Relaxed point defects in MgZrN2 (Fd-3m)

Each is one defect in a periodic cell, named by the atoms that it adds and removes. Nearby atoms may have rearranged, and its site needn't be the most stable one. Unless it was free, the lattice is the bulk crystal's, which may come from another functional.

One N vacancy (Mg24N47Zr24), relaxed in r2SCAN:
95
Lattice="9.0293 -4.5147 4.5147 18.0586 0 0 13.544 -4.5147 18.0586" pbc="T T T"
N 6.8 -2.219 2.29
N 15.829 -2.226 2.295
Mg 9.033 -4.506 4.52
Zr 13.536 -4.506 4.523
N 15.766 -4.479 4.55
Zr 22.57 -4.514 4.516
N 24.792 -4.481 4.549
Zr 6.763 -2.258 4.51
Mg 11.291 -2.254 4.455
Zr 15.82 -2.259 4.498
Mg 20.315 -2.264 4.514
N 22.606 -2.291 4.548
N 8.993 -2.226 4.479
N 18.021 -2.222 4.481
N 13.568 -2.289 4.574
N 13.566 -4.455 6.741
N 22.607 -4.481 6.739
N 6.734 -2.291 6.738
N 15.761 -2.284 6.745
Mg 11.29 -4.573 6.776
N 27.051 -4.551 6.804
Zr 15.821 -4.536 6.769
N 18.021 -4.548 6.806
Mg 20.316 -4.517 6.765
Zr 24.822 -4.515 6.773
Mg 8.966 -2.253 6.775
Zr 13.641 -2.253 6.778
Mg 18.063 -2.259 6.771
Zr 22.576 -2.257 6.771
N 20.348 -2.223 6.805
N 15.84 -4.55 8.992
N 24.869 -4.551 8.995
Mg 13.538 -4.505 9.023
Zr 18.062 -4.524 9.037
Mg 22.568 -4.52 9.04
Zr 27.092 -4.505 9.021
Mg 15.815 -2.262 9.042
Mg 24.823 -2.258 9.027
N 11.253 -4.457 9.054
N 20.284 -4.49 9.085
N 9.088 -2.289 9.052
N 18.094 -2.293 9.063
N 22.529 -4.557 11.321
N 13.503 -4.549 11.322
Mg 15.794 -4.516 11.285
N 18.117 -4.494 11.254
Mg 24.844 -4.503 11.283
N 27.123 -4.478 11.252
Zr 29.341 -4.531 11.296
Zr 20.321 -4.419 11.294
Zr 29.341 -6.764 13.529
N 22.529 -6.737 13.502
N 31.562 -6.737 13.508
N 20.35 -4.557 13.502
N 29.375 -4.552 13.507
Zr 13.547 -4.516 13.542
Mg 18.067 -4.52 13.537
Zr 22.572 -4.519 13.541
Mg 27.083 -4.515 13.545
Zr 20.32 -6.764 13.64
N 15.767 -4.483 13.578
N 24.794 -4.478 13.58
Zr 18.04 -6.773 15.821
N 20.288 -6.8 15.762
Mg 22.587 -6.775 15.815
Zr 27.065 -6.757 15.798
N 29.317 -6.813 15.772
Mg 31.614 -6.758 15.798
N 24.868 -6.744 15.833
N 33.897 -6.74 15.83
N 18.022 -4.551 15.84
N 27.053 -4.555 15.834
N 13.577 -4.48 15.764
Zr 15.806 -4.517 15.795
Mg 20.312 -4.502 15.816
N 22.609 -4.481 15.767
Zr 24.821 -4.51 15.803
Mg 29.344 -4.509 15.804
N 18.024 -6.738 18.022
N 27.051 -6.737 18.019
N 15.833 -4.551 18.024
N 24.863 -4.55 18.024
Mg 20.313 -6.771 18.066
N 22.609 -6.808 18.094
Zr 24.833 -6.773 18.061
Mg 29.342 -6.757 18.071
N 31.636 -6.809 18.093
Zr 33.852 -6.774 18.059
Mg 22.577 -4.517 18.059
Zr 22.575 -6.782 20.313
N 24.796 -6.806 20.282
Mg 27.087 -6.773 20.31
Zr 31.599 -6.773 20.309
N 33.825 -6.807 20.282
Mg 36.115 -6.777 20.316
